Relaxed structures from a DFT study of thiophene adsorbed on amorphous Si3N4 with 4.3 NH2 and 4.3 NH per nm²

They can include metastable forms and reference structures, such as a clean host or a free molecule. Learned potentials proposed many of the starting structures, and made any amorphous part.

A slab (C4H32N46SSi31), relaxed in r2SCAN+rVV10 with the first 39 atoms held:
114
Lattice="10.7284 0 0 0.5929 10.8538 0 0 0 30" pbc="T T F"
H 2.188 4.547 5
H 5.754 2.33 5.18
H 10.494 4.261 5.169
H 3.997 7.335 5.398
H 6.981 8.052 5.417
H 3.483 2.948 5.589
H 6.258 10.457 5.727
H 5.228 4.859 5.786
Si 1.007 4.577 5.898
H 1.956 8.568 6.009
H 10.335 1.802 6.179
N 3.734 6.919 6.282
Si 5.192 1.868 6.478
N 3.711 2.662 6.536
N 8.811 6.255 6.483
H 2.967 10.382 6.474
N 5.474 0.144 6.553
H 8.732 0.884 6.606
H 11.187 8.916 6.608
N 0.959 6.191 6.706
Si 7.428 7.49 6.714
N 8.138 0.096 6.828
Si 4.791 5.75 6.882
Si 2.231 7.385 6.867
N 10.335 8.554 7.019
N 1.193 3.546 7.276
Si 10.277 6.88 7.401
N 3.258 10.443 7.433
Si 10.619 2.415 7.501
N 6.178 6.616 7.522
Si 6.697 0.455 7.707
N 6.376 2.136 7.84
Si 2.889 3.427 7.774
Si 9.291 9.658 7.783
Si 8.696 4.95 7.914
N 7.897 8.588 7.904
N 9.094 3.269 7.985
N 3.942 4.813 8.137
N 2.371 7.853 8.543
Si 2.263 0.795 8.616
N 0.542 1.139 8.561
Si 3.486 9.26 8.629
Si 7.496 3.029 8.839
N 9.8 5.965 8.786
N 7.275 4.741 8.893
N 3.077 2.263 9
N 4.98 8.625 8.995
Si 6.639 8.919 9.039
Si 6.424 6.201 9.217
N 7.103 10.531 9.343
N 9.646 10.526 9.311
Si 3.918 5.096 9.822
N 3.428 10.559 9.808
Si 10.525 0.27 9.895
Si 1.966 7.066 10.1
N 7.028 7.593 10.107
N 5.011 6.282 10.248
N 2.294 5.343 10.272
Si 10.036 5.744 10.446
N 7.786 2.458 10.459
Si 8.428 10.338 10.507
Si 3.655 2.447 10.624
N 4.635 3.792 10.6
Si 4.71 7.944 10.613
N 0.967 9.683 10.605
N 10.524 4.109 10.81
N 0.385 7.049 10.763
N 3.037 7.995 11.134
N 4.742 1.268 11.24
N 10.482 1.357 11.269
Si 9.431 2.774 11.272
Si 4.382 10.705 11.262
Si 1.454 4.255 11.387
Si 10.643 8.575 11.419
N 8.969 8.862 11.358
Si 6.45 1.771 11.546
H 5.082 4.038 11.475
N 8.73 6.027 11.515
Si 7.924 7.515 11.548
N 2.227 2.698 11.588
N 5.259 9.277 11.589
Si 2.148 9.37 11.829
N 7.385 0.385 11.896
Si 1.268 1.396 12.228
H 8.576 5.32 12.226
N 2.947 10.832 12.317
H 5.806 9.127 12.432
H 7.858 10.669 12.721
N 6.201 2.825 12.868
N 9.005 3.22 12.898
N 0.868 8.812 12.872
N 1.538 4.953 12.964
N 7.065 7.687 13.037
H 1.017 5.806 13.116
H 6.858 3.529 13.162
H 6.347 7.017 13.287
H 8.523 2.496 13.418
H 5.321 2.842 13.355
H 9.848 3.445 13.417
H 3.238 6.752 13.392
H 0.983 8.144 13.621
H 1.382 4.305 13.726
N 0.779 1.811 13.838
H 7.643 7.854 13.85
H 10.702 1.285 14.156
C 3.869 6.91 14.253
H 1.521 1.671 14.513
H 3.863 9.047 14.561
C 4.216 8.074 14.882
S 4.617 5.559 14.993
C 5.102 7.864 15.97
C 5.416 6.543 16.146
H 5.493 8.654 16.597
H 6.059 6.1 16.89

A slab (C4H32N46SSi31), relaxed in r2SCAN+rVV10 with the first 39 atoms held:
114
Lattice="10.7284 0 0 0.5929 10.8538 0 0 0 30" pbc="T T F"
H 2.188 4.547 5
H 5.754 2.33 5.18
H 10.494 4.261 5.169
H 3.997 7.335 5.398
H 6.981 8.052 5.417
H 3.483 2.948 5.589
H 6.258 10.457 5.727
H 5.228 4.859 5.786
Si 1.007 4.577 5.898
H 1.956 8.568 6.009
H 10.335 1.802 6.179
N 3.734 6.919 6.282
Si 5.192 1.868 6.478
N 3.711 2.662 6.536
N 8.811 6.255 6.483
H 2.967 10.382 6.474
N 5.474 0.144 6.553
H 8.732 0.884 6.606
H 11.187 8.916 6.608
N 0.959 6.191 6.706
Si 7.428 7.49 6.714
N 8.138 0.096 6.828
Si 4.791 5.75 6.882
Si 2.231 7.385 6.867
N 10.335 8.554 7.019
N 1.193 3.546 7.276
Si 10.277 6.88 7.401
N 3.258 10.443 7.433
Si 10.619 2.415 7.501
N 6.178 6.616 7.522
Si 6.697 0.455 7.707
N 6.376 2.136 7.84
Si 2.889 3.427 7.774
Si 9.291 9.658 7.783
Si 8.696 4.95 7.914
N 7.897 8.588 7.904
N 9.094 3.269 7.985
N 3.942 4.813 8.137
N 2.371 7.853 8.543
Si 2.262 0.795 8.616
N 0.54 1.138 8.561
Si 3.486 9.26 8.63
Si 7.496 3.03 8.837
N 9.802 5.962 8.787
N 7.274 4.74 8.892
N 3.075 2.263 8.999
N 4.98 8.625 9.001
Si 6.638 8.917 9.041
Si 6.425 6.201 9.217
N 7.103 10.531 9.343
N 9.647 10.524 9.313
Si 3.918 5.099 9.822
N 3.427 10.56 9.807
Si 10.527 0.267 9.897
Si 1.962 7.069 10.101
N 7.037 7.59 10.101
N 5.013 6.283 10.249
N 2.292 5.345 10.268
Si 10.034 5.744 10.448
N 7.786 2.459 10.458
Si 8.427 10.338 10.507
Si 3.653 2.448 10.623
N 4.631 3.793 10.597
Si 4.702 7.943 10.619
N 0.968 9.682 10.611
N 10.524 4.11 10.821
N 11.109 7.053 10.762
N 3.033 7.993 11.14
N 4.74 1.268 11.24
N 10.482 1.356 11.269
Si 9.432 2.773 11.273
Si 4.378 10.703 11.262
Si 1.458 4.26 11.386
Si 10.639 8.577 11.421
N 8.964 8.866 11.364
Si 6.449 1.77 11.537
H 5.108 4.022 11.462
N 8.722 6.023 11.511
Si 7.922 7.514 11.547
N 2.225 2.699 11.588
N 5.262 9.277 11.588
Si 2.146 9.365 11.841
N 7.386 0.388 11.897
Si 1.269 1.397 12.226
H 8.589 5.332 12.241
N 2.945 10.832 12.317
H 5.758 9.109 12.458
H 7.837 10.662 12.712
N 6.196 2.852 12.837
N 9.003 3.2 12.906
N 0.858 8.814 12.877
N 1.571 4.981 12.952
N 7.065 7.673 13.04
H 1.168 5.902 13.057
H 6.891 3.506 13.157
H 6.45 6.919 13.328
H 8.542 2.45 13.409
H 5.365 2.789 13.401
H 9.849 3.418 13.424
H 4.066 4.975 13.607
H 0.969 8.148 13.627
H 1.322 4.387 13.733
N 0.781 1.824 13.834
H 7.645 7.923 13.83
H 10.727 1.272 14.167
C 4.503 5.627 14.349
H 1.535 1.714 14.502
S 3.786 7.159 14.604
H 6.155 4.525 15.211
C 5.561 5.429 15.196
C 4.896 7.551 15.844
C 5.788 6.535 16.055
H 4.84 8.507 16.34
H 6.577 6.577 16.795

A slab (C4H32N46SSi31), relaxed in r2SCAN+rVV10 with the first 39 atoms held:
114
Lattice="10.7284 0 0 0.5929 10.8538 0 0 0 30" pbc="T T F"
H 2.188 4.547 5
H 5.754 2.33 5.18
H 10.494 4.261 5.169
H 3.997 7.335 5.398
H 6.981 8.052 5.417
H 3.483 2.948 5.589
H 6.258 10.457 5.727
H 5.228 4.859 5.786
Si 1.007 4.577 5.898
H 1.956 8.568 6.009
H 10.335 1.802 6.179
N 3.734 6.919 6.282
Si 5.192 1.868 6.478
N 3.711 2.662 6.536
N 8.811 6.255 6.483
H 2.967 10.382 6.474
N 5.474 0.144 6.553
H 8.732 0.884 6.606
H 11.187 8.916 6.608
N 0.959 6.191 6.706
Si 7.428 7.49 6.714
N 8.138 0.096 6.828
Si 4.791 5.75 6.882
Si 2.231 7.385 6.867
N 10.335 8.554 7.019
N 1.193 3.546 7.276
Si 10.277 6.88 7.401
N 3.258 10.443 7.433
Si 10.619 2.415 7.501
N 6.178 6.616 7.522
Si 6.697 0.455 7.707
N 6.376 2.136 7.84
Si 2.889 3.427 7.774
Si 9.291 9.658 7.783
Si 8.696 4.95 7.914
N 7.897 8.588 7.904
N 9.094 3.269 7.985
N 3.942 4.813 8.137
N 2.371 7.853 8.543
Si 2.261 0.794 8.616
N 0.538 1.139 8.563
Si 3.486 9.26 8.629
Si 7.497 3.029 8.838
N 9.803 5.96 8.787
N 7.274 4.74 8.891
N 3.076 2.26 8.996
N 4.979 8.627 9.001
Si 6.639 8.915 9.04
Si 6.425 6.2 9.217
N 7.099 10.53 9.34
N 9.642 10.526 9.315
Si 3.917 5.099 9.823
N 3.424 10.558 9.808
Si 10.523 0.271 9.897
Si 1.963 7.068 10.1
N 7.04 7.588 10.099
N 5.012 6.285 10.248
N 2.29 5.346 10.266
N 7.791 2.461 10.46
Si 10.035 5.742 10.45
Si 8.419 10.344 10.506
Si 3.651 2.449 10.62
N 4.629 3.793 10.596
Si 4.701 7.944 10.617
N 0.961 9.684 10.607
N 10.528 4.113 10.834
N 11.107 7.055 10.759
N 3.032 7.993 11.141
N 4.738 1.271 11.239
N 10.477 1.353 11.276
Si 9.433 2.775 11.279
Si 4.377 10.707 11.262
Si 1.468 4.263 11.396
Si 10.633 8.576 11.414
N 8.955 8.869 11.373
Si 6.445 1.781 11.537
H 5.079 4.02 11.477
N 8.721 6.023 11.511
N 2.22 2.694 11.579
Si 7.916 7.511 11.551
N 5.264 9.28 11.586
Si 2.145 9.369 11.83
N 7.377 0.394 11.898
Si 1.269 1.398 12.227
H 8.597 5.336 12.247
N 2.942 10.831 12.316
H 5.736 9.107 12.468
H 7.745 10.637 12.673
N 6.189 2.884 12.82
N 9.008 3.193 12.916
N 0.858 8.814 12.872
N 1.609 4.976 12.957
N 7.039 7.64 13.039
H 1.272 5.92 13.073
H 6.927 3.465 13.185
H 6.447 6.864 13.307
H 8.571 2.433 13.426
H 5.396 2.769 13.429
H 9.853 3.434 13.426
H 0.982 8.124 13.599
H 1.365 4.394 13.746
N 0.796 1.833 13.839
H 7.591 7.932 13.837
H 9.789 10.174 14.055
H 10.732 1.311 14.194
H 1.556 1.715 14.499
C 9.142 9.884 14.872
S 7.792 10.832 15.329
H 10.004 8.01 15.506
C 9.224 8.749 15.633
C 7.323 9.716 16.539
C 8.18 8.651 16.589
H 6.449 9.903 17.141
H 8.066 7.829 17.282

A slab (C4H32N46SSi31), relaxed in r2SCAN+rVV10 with the first 39 atoms held:
114
Lattice="10.7284 0 0 0.5929 10.8538 0 0 0 30" pbc="T T F"
H 2.188 4.547 5
H 5.754 2.33 5.18
H 10.494 4.261 5.169
H 3.997 7.335 5.398
H 6.981 8.052 5.417
H 3.483 2.948 5.589
H 6.258 10.457 5.727
H 5.228 4.859 5.786
Si 1.007 4.577 5.898
H 1.956 8.568 6.009
H 10.335 1.802 6.179
N 3.734 6.919 6.282
Si 5.192 1.868 6.478
N 3.711 2.662 6.536
N 8.811 6.255 6.483
H 2.967 10.382 6.474
N 5.474 0.144 6.553
H 8.732 0.884 6.606
H 11.187 8.916 6.608
N 0.959 6.191 6.706
Si 7.428 7.49 6.714
N 8.138 0.096 6.828
Si 4.791 5.75 6.882
Si 2.231 7.385 6.867
N 10.335 8.554 7.019
N 1.193 3.546 7.276
Si 10.277 6.88 7.401
N 3.258 10.443 7.433
Si 10.619 2.415 7.501
N 6.178 6.616 7.522
Si 6.697 0.455 7.707
N 6.376 2.136 7.84
Si 2.889 3.427 7.774
Si 9.291 9.658 7.783
Si 8.696 4.95 7.914
N 7.897 8.588 7.904
N 9.094 3.269 7.985
N 3.942 4.813 8.137
N 2.371 7.853 8.543
Si 2.263 0.795 8.616
N 0.541 1.139 8.562
Si 3.486 9.261 8.63
Si 7.496 3.03 8.837
N 9.801 5.962 8.787
N 7.274 4.741 8.892
N 3.076 2.263 9
N 4.98 8.625 9
Si 6.638 8.917 9.041
Si 6.425 6.201 9.217
N 7.102 10.531 9.342
N 9.646 10.525 9.312
Si 3.917 5.099 9.821
N 3.428 10.56 9.808
Si 10.526 0.268 9.897
Si 1.962 7.069 10.101
N 7.035 7.591 10.102
N 5.013 6.282 10.249
N 2.292 5.345 10.267
Si 10.033 5.744 10.449
N 7.785 2.459 10.458
Si 8.426 10.338 10.506
Si 3.653 2.448 10.624
N 4.632 3.794 10.598
Si 4.702 7.944 10.618
N 0.967 9.683 10.61
N 10.525 4.111 10.822
N 11.109 7.053 10.761
N 3.033 7.993 11.139
N 4.739 1.268 11.241
N 10.48 1.357 11.269
Si 9.43 2.774 11.274
Si 4.378 10.704 11.264
Si 1.458 4.261 11.387
Si 10.638 8.578 11.42
N 8.964 8.866 11.363
Si 6.448 1.769 11.54
H 5.1 4.035 11.463
N 8.721 6.023 11.51
Si 7.922 7.515 11.547
N 2.225 2.7 11.589
N 5.26 9.277 11.589
Si 2.145 9.366 11.841
N 7.385 0.387 11.896
Si 1.268 1.399 12.227
H 8.595 5.333 12.243
N 2.943 10.833 12.318
H 5.767 9.111 12.454
H 7.847 10.667 12.716
N 6.201 2.829 12.86
N 8.998 3.21 12.903
N 0.857 8.814 12.876
N 1.577 4.986 12.951
N 7.066 7.678 13.041
H 6.865 3.528 13.149
H 1.181 5.91 13.053
H 6.444 6.931 13.33
H 8.519 2.474 13.411
H 5.33 2.825 13.363
H 9.844 3.419 13.425
H 4.029 5.026 13.641
H 0.966 8.15 13.627
H 1.319 4.396 13.732
N 0.778 1.828 13.834
H 7.645 7.929 13.83
H 10.722 1.28 14.167
C 4.475 5.678 14.378
H 1.531 1.719 14.503
S 3.769 7.216 14.623
H 6.116 4.566 15.25
C 5.531 5.477 15.229
C 4.88 7.607 15.862
C 5.765 6.586 16.081
H 4.829 8.565 16.355
H 6.552 6.627 16.822
